Relaxed surfaces of YFe2 (Fd-3m)

Miller indices refer to the conventional cell with roughly a = 7.4 Å. A slab's termination, or an adsorbate's site, needn't be the most stable one. Unless it was free, the lattice is the bulk crystal's, which may come from another functional.

A (111) slab (24 Fe and 12 Y atoms, net moment 49.5 μB), relaxed in r2SCAN+rVV10:
36
Lattice="5.178 0 0 0 8.9685 0 0 0 27.9834" pbc="T T F"
Fe 3.883 2.226 7.935
Y 1.294 3.791 8.041
Y 3.883 8.172 8.08
Fe 0.026 1.469 9.729
Fe 2.563 1.469 9.729
Fe 3.883 3.784 9.706
Fe 2.617 5.975 9.791
Fe 5.15 5.975 9.791
Fe 1.294 8.245 9.791
Y 1.294 3.735 11.28
Y 3.883 8.23 11.298
Fe 1.294 0.732 11.88
Fe 3.883 5.246 11.876
Y 3.883 2.246 12.388
Y 1.294 6.727 12.403
Fe 0.006 0.004 13.994
Fe 2.583 0.004 13.994
Fe 1.294 2.242 13.992
Fe 0.006 4.48 13.989
Fe 2.583 4.48 13.989
Fe 3.883 6.726 13.992
Y 3.883 2.239 15.596
Y 1.294 6.726 15.58
Fe 1.294 3.752 16.103
Fe 3.883 8.207 16.108
Y 1.294 0.75 16.704
Y 3.883 5.222 16.685
Fe 1.294 5.208 18.193
Fe 2.617 7.477 18.192
Fe 5.15 7.477 18.192
Fe 3.883 0.7 18.277
Fe 0.026 3.015 18.255
Fe 2.563 3.015 18.255
Y 1.294 0.693 19.942
Y 3.883 5.28 19.903
Fe 3.883 2.259 20.048

A (111) slab (12 Fe and 6 Y atoms, net moment 24.8 μB), relaxed in r2SCAN+rVV10 with the first 8 atoms held:
18
Lattice="5.178 0 0 -2.589 4.4843 0 0 0 27.4549" pbc="T T F"
Y -1.294 3.737 11.349
Fe 3.883 0.747 11.878
Y 1.294 2.242 12.406
Fe 0 0 13.992
Fe 2.589 0 13.992
Fe -1.294 2.242 13.992
Y 1.294 2.242 15.577
Fe -1.294 3.737 16.106
Fe 1.294 2.242 7.974
Y -1.294 3.737 8.055
Fe -0.029 1.478 9.766
Fe 2.618 1.478 9.766
Fe 1.294 3.77 9.766
Y 3.883 0.747 16.698
Fe 1.294 0.72 18.204
Fe -0.024 3.003 18.204
Fe 2.613 3.003 18.204
Y 3.883 0.747 19.886

A (311) slab (40 Fe and 20 Y atoms, net moment 82.5 μB), relaxed in r2SCAN+rVV10:
60
Lattice="8.9685 0 0 2.9895 9.9151 0 0 0 26.3395" pbc="T T F"
Fe 5.105 5.221 7.862
Y 9.872 6.462 8.227
Y 8.308 1.579 8.27
Y 5.122 2.435 8.806
Fe 7.411 4.531 8.848
Y 6.696 7.516 8.799
Fe 2.127 2.104 8.947
Fe 2.994 4.492 8.906
Fe 3.762 6.99 8.906
Fe 9.115 9.41 8.928
Fe 4.379 9.468 8.936
Fe 9.667 3.871 9.835
Fe 11.224 8.763 9.867
Y 3.735 0.225 10.694
Y 5.257 5.176 10.701
Fe 6.729 0.722 10.9
Fe 7.454 3.128 10.873
Fe 8.227 5.671 10.865
Fe 8.952 8.068 10.892
Fe 3.008 3.147 10.969
Fe 4.517 8.107 10.968
Y 2.221 6.088 11.228
Y 0.706 1.138 11.251
Fe 5.232 2.471 12.034
Fe 6.743 7.439 12.042
Y 9.701 3.841 12.893
Y 11.197 8.785 12.903
Fe 2.979 1.802 13.171
Fe 7.473 1.808 13.17
Fe 3.737 4.282 13.17
Fe 4.495 6.761 13.168
Fe 8.97 6.755 13.169
Fe 5.232 9.239 13.17
Y 6.741 4.722 13.446
Y 8.235 9.693 13.437
Fe 0.731 1.124 14.298
Fe 2.242 6.092 14.306
Y 5.253 2.475 15.111
Y 6.768 7.425 15.089
Fe 2.957 0.456 15.371
Fe 7.49 0.495 15.448
Fe 4.466 5.416 15.37
Fe 9.713 7.841 15.44
Fe 8.215 2.892 15.474
Fe 8.988 5.435 15.466
Y 2.217 3.387 15.638
Y 3.739 8.338 15.645
Fe 6.776 4.692 16.505
Fe 8.208 9.715 16.472
Fe 3.711 1.573 17.434
Fe 4.48 4.071 17.434
Fe 5.347 6.459 17.392
Fe 6.084 9.01 17.403
Fe 10.317 9.068 17.412
Y 0.778 1.047 17.54
Fe 9.031 4.032 17.492
Y 2.352 6.128 17.534
Y 6.57 2.101 18.112
Y 8.134 6.984 18.069
Fe 2.369 3.342 18.477

A (331) slab (56 Fe and 28 Y atoms, net moment 116.4 μB), relaxed in r2SCAN+rVV10:
84
Lattice="5.178 0 0 0 22.5703 0 0 0 27.0597" pbc="T T F"
Fe 3.883 3.042 7.787
Y 3.883 7.545 7.833
Y 1.294 18.852 7.83
Fe 2.611 4.908 8.615
Fe 5.156 4.908 8.615
Fe 0.012 16.193 8.618
Fe 2.577 16.193 8.618
Fe 3.883 10.33 8.791
Fe 1.294 21.592 8.791
Y 1.294 2.169 8.874
Y 3.883 13.457 8.876
Y 3.883 0.118 9.215
Y 1.294 11.349 9.296
Fe 1.294 6.907 9.433
Fe 3.883 18.161 9.405
Fe 3.883 3.266 10.152
Fe 2.595 8.876 10.233
Fe 5.172 8.876 10.233
Fe 1.294 14.542 10.153
Fe 0 20.156 10.205
Fe 2.589 20.156 10.205
Y 3.883 6.279 10.839
Y 1.294 17.548 10.82
Fe 3.883 11.033 11
Fe 1.294 22.344 10.984
Y 1.294 4.447 11.221
Y 3.883 15.719 11.193
Fe 0.001 13.042 11.725
Fe 2.588 13.042 11.725
Fe 2.59 1.773 11.771
Fe 5.177 1.773 11.771
Fe 1.294 7.436 11.916
Fe 3.883 18.714 11.894
Y 3.883 21.719 12.42
Y 1.294 10.419 12.465
Fe 1.294 15.122 12.642
Fe 3.883 3.833 12.687
Y 1.294 19.935 12.918
Y 3.883 8.653 12.952
Fe 1.294 0.297 13.53
Fe 2.591 5.943 13.543
Fe 5.176 5.943 13.543
Fe 3.883 11.582 13.53
Fe 2.591 17.221 13.517
Fe 5.176 17.221 13.517
Y 1.294 3.229 14.142
Y 3.883 14.512 14.107
Fe 1.294 8.043 14.418
Fe 3.883 19.331 14.372
Y 3.883 1.446 14.639
Y 1.294 12.745 14.595
Fe 1.294 15.728 15.143
Fe 3.883 4.45 15.166
Fe 0.001 10.122 15.335
Fe 2.588 10.122 15.335
Fe 2.59 21.391 15.289
Fe 5.177 21.391 15.289
Y 1.294 18.718 15.838
Y 3.883 7.446 15.867
Fe 1.294 0.82 16.076
Fe 3.883 12.132 16.06
Y 1.294 5.616 16.24
Y 3.883 16.885 16.22
Fe 2.595 14.288 16.826
Fe 5.172 14.288 16.826
Fe 0 3.008 16.855
Fe 2.589 3.008 16.855
Fe 1.294 8.623 16.907
Fe 3.883 19.898 16.908
Fe 1.294 16.258 17.626
Fe 3.883 5.003 17.655
Y 3.883 0.476 17.845
Y 1.294 11.816 17.764
Y 3.883 9.708 18.184
Y 1.294 20.995 18.186
Fe 1.294 1.572 18.268
Fe 3.883 12.834 18.269
Fe 0.012 6.971 18.442
Fe 2.577 6.971 18.442
Fe 2.611 18.256 18.445
Fe 5.156 18.256 18.445
Y 1.294 4.313 19.229
Y 3.883 15.62 19.227
Fe 3.883 20.122 19.273

A (100) slab (24 Fe and 12 Y atoms, net moment 49.6 μB), relaxed in r2SCAN+rVV10:
36
Lattice="5.178 0 0 0 10.356 0 0 0 26.2842" pbc="T T F"
Fe 1.325 6.473 7.87
Fe 3.853 6.473 7.87
Y 2.589 3.836 8.347
Y 2.589 9.11 8.346
Fe 0 5.143 9.46
Fe 0 7.801 9.454
Fe 0 2.646 9.596
Fe 0 10.297 9.593
Y 2.589 1.295 10.387
Y 2.589 6.471 10.398
Fe 1.32 3.871 11.276
Fe 3.858 3.871 11.276
Fe 1.316 9.072 11.275
Fe 3.862 9.072 11.275
Y 0 1.3 12.246
Y 0 6.466 12.218
Fe 2.589 0 13.142
Fe 2.589 5.178 13.142
Fe 2.589 7.768 13.128
Fe 2.589 2.588 13.156
Y 0 9.056 14.038
Y 0 3.89 14.067
Fe 1.316 1.283 15.009
Fe 3.862 1.283 15.009
Fe 1.32 6.485 15.008
Fe 3.858 6.485 15.008
Y 2.589 3.885 15.886
Y 2.589 9.061 15.897
Fe 0 0.059 16.692
Fe 0 7.71 16.688
Fe 0 2.555 16.83
Fe 0 5.213 16.824
Y 2.589 1.246 17.938
Y 2.589 6.52 17.937
Fe 1.325 3.883 18.414
Fe 3.853 3.883 18.414

A (210) slab (56 Fe and 28 Y atoms, net moment 116.2 μB), relaxed in r2SCAN+rVV10:
84
Lattice="8.9685 0 0 -2.9895 13.3695 0 0 0 26.7619" pbc="T T F"
Y 1.354 2.908 7.537
Fe 3.894 0.472 7.85
Y 3.106 11.644 7.927
Fe 8.191 0.356 7.952
Fe 6.029 1.278 8.631
Fe -0.202 8.119 8.602
Y 6.347 4.321 8.663
Fe 3.333 4.518 8.666
Y -0.098 11.03 8.654
Fe 5.884 11.366 8.692
Fe 3.796 2.314 9.335
Y 4.495 7.165 9.314
Fe 8.293 2.289 9.424
Fe 2.124 9.128 9.382
Fe 6.71 9.13 9.4
Y 1.528 0.368 9.704
Y 1.388 6.213 10.145
Fe 7.42 6.722 10.149
Fe 4.42 10.03 10.111
Fe 1.523 13.31 10.121
Fe 1.554 3.297 10.196
Y 4.476 13.016 10.618
Fe -0.755 4.351 10.902
Fe 3.806 4.389 10.922
Fe 2.216 11.044 10.877
Fe -2.21 11.056 10.946
Y 5.999 2.375 11.345
Y -0.009 9.029 11.316
Fe 5.981 5.353 11.638
Fe 2.966 8.637 11.653
Fe 0.006 12.038 11.742
Fe 0.021 1.988 11.812
Y 5.926 8.337 12.089
Y 3.025 1.669 12.213
Fe -0.751 6.345 12.505
Fe 3.707 6.352 12.456
Fe -2.219 13.045 12.607
Fe 2.254 13.045 12.626
Y 1.493 4.368 12.931
Y 4.481 11.015 13
Fe 1.492 7.339 13.295
Fe 4.484 4.011 13.381
Fe -1.495 10.696 13.381
Fe 7.477 0.682 13.466
Y 7.475 3.654 13.831
Y 1.498 10.376 13.762
Fe 3.725 8.346 14.136
Fe -0.771 8.346 14.155
Fe 0.751 1.676 14.256
Fe 5.261 1.67 14.306
Y 5.943 6.353 14.549
Y 0.053 13.054 14.673
Fe -0.021 6.034 14.95
Fe 5.973 9.353 15.019
Fe 2.988 2.669 15.124
Fe 3.013 12.755 15.108
Y 2.97 5.647 15.417
Y 5.988 12.362 15.446
Fe 5.162 3.632 15.84
Fe -0.779 10.335 15.816
Fe 0.755 3.671 15.86
Fe 3.763 10.347 15.885
Y 1.503 8.375 16.144
Fe 1.549 1.299 16.613
Y 7.58 1.809 16.617
Fe 7.414 4.725 16.566
Fe 4.456 8.082 16.641
Fe 1.559 11.361 16.651
Y -1.528 7.654 17.058
Fe 0.676 5.732 17.338
Y 4.473 0.856 17.448
Fe 5.173 5.708 17.427
Fe -0.731 12.262 17.362
Fe 3.855 12.263 17.38
Fe 5.635 3.504 18.096
Y 2.622 3.7 18.099
Fe 2.94 6.744 18.131
Fe 0.095 10.026 18.07
Y 6.077 10.361 18.108
Fe -2.788 13.272 18.159
Fe 0.778 7.666 18.81
Y 2.873 9.747 18.835
Fe 5.075 7.55 18.911
Y 7.614 5.113 19.225

A (211) slab (28 Fe and 14 Y atoms, net moment 58.8 μB), relaxed in r2SCAN+rVV10 with the first 14 atoms held:
42
Lattice="5.178 0 0 0 12.6834 0 0 0 25.7633" pbc="T T F"
Fe 0 10.57 11.387
Fe 2.589 10.57 11.387
Y 3.883 0.528 12.134
Fe 1.294 2.114 12.134
Y 3.883 3.699 12.134
Fe 3.883 8.456 12.134
Fe 0 6.342 12.882
Fe 2.589 6.342 12.882
Fe 1.294 4.228 13.629
Y 1.294 8.984 13.629
Fe 3.883 10.57 13.629
Y 1.294 12.155 13.629
Fe 0 2.114 14.376
Fe 2.589 2.114 14.376
Y 1.294 3.452 7.586
Fe 3.883 2.263 7.922
Fe 2.618 6.148 8.554
Fe 5.149 6.148 8.554
Y 3.883 8.915 8.951
Y 3.883 12.285 8.959
Fe 3.883 4.182 9.159
Fe 1.294 10.618 9.387
Fe 0.028 2.082 9.923
Fe 2.561 2.082 9.923
Y 1.294 4.709 10.64
Fe 3.883 6.399 10.632
Y 1.294 7.918 10.638
Fe 1.294 0.014 10.662
Y 3.883 4.767 15.09
Fe 1.294 6.343 15.113
Y 3.883 7.965 15.135
Fe 3.883 0.025 15.17
Fe 2.634 10.571 15.803
Fe 5.133 10.571 15.803
Fe 3.883 2.171 16.481
Fe 1.294 8.503 16.583
Y 1.294 3.697 16.782
Y 1.294 0.25 16.868
Fe 2.594 6.437 17.243
Fe 5.173 6.437 17.243
Fe 3.883 4.43 17.894
Y 3.883 9.215 18.099
